Relaxed structures: Fm-3m LiF(100) on I4mm Pb2ZrTiO6(110) [perovskite (100)]

4 cells of LiF(100) on 1 of Pb2ZrTiO6(110), with [01-1] along [1-11]; the film is strained by +4.5% and +1.3% in the plane and −1.5% along its normal. The learned potential PET-MAD placed the film on the substrate, for up to three pairs of terminations. DFT then relaxed up to 6 Å on each side of the interface, with the rest of the substrate held and the rest of the film rigid, and the same atoms of each slab alone.

The interface (36 F, 36 Li, 30 O, 10 Pb, 5 Ti and 5 Zr atoms), relaxed in r2SCAN+rVV10:
122
Lattice="5.7721 0 0 -0.1768 5.7694 0 0 0 50.4" pbc="T T F"
Pb 1.295 1.424 7.246
O 4.802 1.561 7.217
O 1.714 3.699 7.347
Pb 4.099 3.858 7.316
O -0.028 5.157 9.107
O 2.815 5.531 9.135
Zr 4.496 1.129 9.211
Ti 1.473 4.09 9.168
O 0.628 2.261 9.312
O 3.434 2.858 9.267
O 1.745 3.916 11.179
O 4.719 1.111 11.3
Pb 1.432 1.33 11.325
Pb 4.185 4.093 11.272
Ti 4.495 1.239 13.258
O 0.276 2.449 13.258
O 3.178 2.515 13.258
Zr 1.508 4.136 13.258
O 3.156 5.418 13.258
O 0.105 5.496 13.258
O 4.691 1.049 15.208
Pb 1.448 1.395 15.267
O 1.716 3.934 15.326
Pb 4.246 4.279 15.267
Zr 4.482 1.251 17.276
O 0.358 2.534 17.276
O 3.08 2.611 17.276
Ti 1.52 4.124 17.276
O 3.074 5.334 17.276
O 0.204 5.4 17.276
O 1.716 3.934 19.226
O 4.691 1.049 19.344
Pb 1.448 1.395 19.285
Pb 4.246 4.279 19.285
Ti 4.514 1.277 21.274
O 0.291 2.421 21.265
O 3.224 2.562 21.291
Zr 1.523 4.123 21.278
O 0.035 5.4 21.338
O 3.123 5.446 21.282
Pb 4.382 4.352 23.227
O 4.612 1.054 23.251
O 1.68 3.969 23.372
Pb 1.611 1.403 23.631
Zr 4.522 1.278 25.241
Ti 1.558 4.184 25.2
O 0.317 2.608 25.337
O 3.044 2.595 25.327
O 0.212 5.445 25.292
O 2.999 5.414 25.348
F 4.619 1.133 27.418
Li 3.045 2.637 27.44
F 1.621 4.046 27.359
Li 0.297 2.597 27.461
Li 3.034 5.42 27.465
Li 0.16 5.454 27.451
F 1.722 1.146 27.592
F 4.519 4.019 27.58
Li 4.523 4.02 29.444
Li 1.724 1.141 29.451
Li 4.603 1.149 29.484
F 0.242 2.592 29.453
F 3.113 2.595 29.458
Li 1.628 4.037 29.507
F 0.151 5.466 29.46
F 3.032 5.466 29.451
F 1.725 1.145 31.422
F 4.61 1.146 31.416
Li 0.235 2.588 31.42
Li 3.119 2.59 31.418
F 1.636 4.03 31.425
F 4.522 4.029 31.422
Li 0.142 5.474 31.418
Li 3.034 5.473 31.42
Li 1.724 1.146 33.378
Li 4.61 1.146 33.378
F 0.237 2.588 33.378
F 3.123 2.588 33.378
Li 1.636 4.031 33.378
Li 4.522 4.031 33.378
F 0.149 5.473 33.378
F 3.035 5.473 33.378
F 1.724 1.146 35.331
F 4.61 1.146 35.331
Li 0.237 2.588 35.331
Li 3.123 2.588 35.331
F 1.636 4.031 35.331
F 4.522 4.031 35.331
Li 0.149 5.473 35.331
Li 3.035 5.473 35.331
Li 1.724 1.146 37.284
Li 4.61 1.146 37.284
F 0.237 2.588 37.284
F 3.123 2.588 37.284
Li 1.636 4.031 37.284
Li 4.522 4.031 37.284
F 0.149 5.473 37.284
F 3.035 5.473 37.284
F 1.724 1.146 39.237
F 4.61 1.146 39.237
Li 0.237 2.588 39.237
Li 3.123 2.588 39.237
F 1.636 4.031 39.237
F 4.522 4.031 39.237
Li 0.149 5.473 39.237
Li 3.035 5.473 39.237
Li 1.729 1.147 41.206
Li 4.615 1.147 41.206
F 0.239 2.587 41.193
F 3.125 2.587 41.193
Li 1.641 4.032 41.206
Li 4.527 4.032 41.206
F 0.151 5.472 41.193
F 3.037 5.472 41.193
Li 0.237 2.587 43.11
Li 3.123 2.587 43.11
Li 0.149 5.471 43.11
Li 3.035 5.471 43.11
F 1.729 1.145 43.189
F 4.616 1.145 43.189
F 1.641 4.03 43.189
F 4.527 4.03 43.189

The strained slab of Fm-3m LiF(100) alone (36 F and 36 Li atoms), relaxed in r2SCAN+rVV10:
72
Lattice="5.7721 0 0 -0.1768 5.7694 0 0 0 28.8" pbc="T T F"
F 1.731 1.148 6.558
F 4.62 1.146 6.557
Li 0.244 2.586 6.617
Li 3.122 2.593 6.617
F 1.645 4.03 6.558
F 4.529 4.033 6.558
Li 0.153 5.476 6.617
Li 3.046 5.472 6.617
Li 1.729 1.147 8.525
Li 4.614 1.15 8.524
F 0.245 2.589 8.538
F 3.132 2.589 8.538
Li 1.639 4.034 8.526
Li 4.526 4.032 8.525
F 0.157 5.474 8.538
F 3.043 5.475 8.538
F 1.732 1.148 10.492
F 4.618 1.148 10.492
Li 0.241 2.59 10.492
Li 3.127 2.59 10.493
F 1.643 4.033 10.491
F 4.529 4.033 10.492
Li 0.151 5.476 10.492
Li 3.038 5.475 10.493
Li 1.73 1.149 12.45
Li 4.616 1.149 12.45
F 0.242 2.591 12.45
F 3.128 2.591 12.45
Li 1.641 4.034 12.45
Li 4.527 4.034 12.45
F 0.154 5.476 12.45
F 3.04 5.476 12.45
F 1.73 1.149 14.402
F 4.616 1.149 14.402
Li 0.242 2.591 14.402
Li 3.128 2.591 14.402
F 1.641 4.034 14.402
F 4.527 4.034 14.402
Li 0.154 5.476 14.402
Li 3.04 5.476 14.402
Li 1.73 1.149 16.355
Li 4.616 1.149 16.355
F 0.242 2.591 16.355
F 3.128 2.591 16.355
Li 1.641 4.034 16.355
Li 4.527 4.034 16.355
F 0.154 5.476 16.355
F 3.04 5.476 16.355
F 1.73 1.149 18.308
F 4.616 1.149 18.308
Li 0.242 2.591 18.308
Li 3.128 2.591 18.308
F 1.641 4.034 18.308
F 4.527 4.034 18.308
Li 0.154 5.476 18.308
Li 3.04 5.476 18.308
Li 1.735 1.151 20.277
Li 4.621 1.151 20.277
F 0.245 2.591 20.264
F 3.131 2.591 20.264
Li 1.646 4.035 20.277
Li 4.532 4.035 20.277
F 0.156 5.475 20.264
F 3.043 5.475 20.264
Li 0.243 2.59 22.181
Li 3.129 2.59 22.181
Li 0.155 5.474 22.181
Li 3.041 5.474 22.181
F 1.735 1.148 22.26
F 4.621 1.148 22.26
F 1.647 4.033 22.26
F 4.532 4.033 22.26

The interface (36 F, 36 Li, 30 O, 10 Pb, 5 Ti and 5 Zr atoms), relaxed in r2SCAN+rVV10:
122
Lattice="5.7721 0 0 -0.1768 5.7694 0 0 0 50.4" pbc="T T F"
O 0.216 2.483 7.092
O 3.113 5.479 7.1
O 3.178 2.519 7.179
Zr 1.514 4.131 7.176
O 0.097 5.491 7.157
Ti 4.5 1.241 7.276
Pb 4.305 4.229 8.944
Pb 1.519 1.359 8.969
O 4.66 1.079 9.071
O 1.671 3.965 9.123
O 0.354 2.541 11.141
O 3.076 2.59 11.104
Ti 1.515 4.126 11.144
O 3.079 5.32 11.137
O 0.221 5.396 11.127
Zr 4.483 1.246 11.152
Pb 1.448 1.395 13.127
O 1.716 3.934 13.069
Pb 4.246 4.279 13.127
O 4.691 1.049 13.186
Ti 4.495 1.239 15.137
O 0.276 2.449 15.137
O 3.178 2.515 15.137
Zr 1.508 4.136 15.137
O 3.156 5.418 15.137
O 0.105 5.496 15.137
O 4.691 1.049 17.087
Pb 1.448 1.395 17.146
Pb 4.246 4.279 17.146
O 1.716 3.934 17.205
Zr 4.482 1.251 19.155
O 0.358 2.534 19.155
O 3.08 2.611 19.155
Ti 1.52 4.124 19.155
O 3.074 5.334 19.155
O 0.204 5.4 19.155
Pb 1.499 1.425 21.088
O 1.65 3.903 21.107
Pb 4.404 4.349 21.146
O 4.713 1.024 21.226
O 0.465 2.261 23.102
Ti 4.512 1.292 23.223
O 3.348 2.702 23.239
Zr 1.634 4.129 23.2
O -0.073 5.214 23.152
O 3.01 5.613 23.211
Pb 4.653 4.461 25.046
O 4.837 1.038 25.084
Pb 1.369 1.532 25.123
O 1.315 3.804 25.214
Li 1.549 3.877 27.288
Li 4.548 0.998 27.404
F 0.208 2.353 27.565
F 3.069 2.362 27.59
F 0.071 5.262 27.555
F 2.99 5.262 27.585
Li 1.75 0.851 27.815
Li 4.398 3.775 27.794
F 1.672 0.918 29.619
F 4.558 0.932 29.56
Li 0.2 2.369 29.558
Li 3.05 2.378 29.585
F 1.577 3.82 29.571
F 4.466 3.809 29.609
Li 0.084 5.247 29.573
Li 2.986 5.244 29.585
Li 4.554 0.931 31.528
F 0.183 2.369 31.54
F 3.067 2.37 31.542
Li 1.572 3.816 31.532
F 0.09 5.253 31.542
F 2.982 5.254 31.543
Li 1.663 0.927 31.56
Li 4.466 3.809 31.559
F 1.667 0.928 33.501
F 4.553 0.928 33.501
Li 0.18 2.37 33.501
Li 3.066 2.37 33.501
F 1.579 3.812 33.501
F 4.465 3.812 33.501
Li 0.092 5.255 33.501
Li 2.978 5.255 33.501
Li 1.667 0.928 35.454
Li 4.553 0.928 35.454
F 0.18 2.37 35.454
F 3.066 2.37 35.454
Li 1.579 3.812 35.454
Li 4.465 3.812 35.454
F 0.092 5.255 35.454
F 2.978 5.255 35.454
F 1.667 0.928 37.407
F 4.553 0.928 37.407
Li 0.18 2.37 37.407
Li 3.066 2.37 37.407
F 1.579 3.812 37.407
F 4.465 3.812 37.407
Li 0.092 5.255 37.407
Li 2.978 5.255 37.407
Li 1.667 0.928 39.359
Li 4.553 0.928 39.359
F 0.18 2.37 39.359
F 3.066 2.37 39.359
Li 1.579 3.812 39.359
Li 4.465 3.812 39.359
F 0.092 5.255 39.359
F 2.978 5.255 39.359
F 1.67 0.927 41.316
F 4.556 0.927 41.316
Li 0.185 2.371 41.328
Li 3.071 2.371 41.328
F 1.581 3.811 41.316
F 4.467 3.811 41.316
Li 0.096 5.256 41.328
Li 2.982 5.256 41.328
Li 1.668 0.926 43.233
Li 4.554 0.926 43.233
Li 1.579 3.811 43.233
Li 4.465 3.811 43.233
F 0.185 2.369 43.311
F 3.071 2.369 43.311
F 0.097 5.254 43.311
F 2.983 5.254 43.311
